Relaxed crystal structures

CaAu2In (P63/mmc), relaxed in r2SCAN:
{"group": "P6_3/mmc", "cell": {"a": 4.73, "c": 9.171}, "sites": [["Ca", "2c", "1/3", "2/3", 0.25], ["Au", "4f", "1/3", "2/3", 0.5905], ["In", "2a", 0, 0, 0]]}
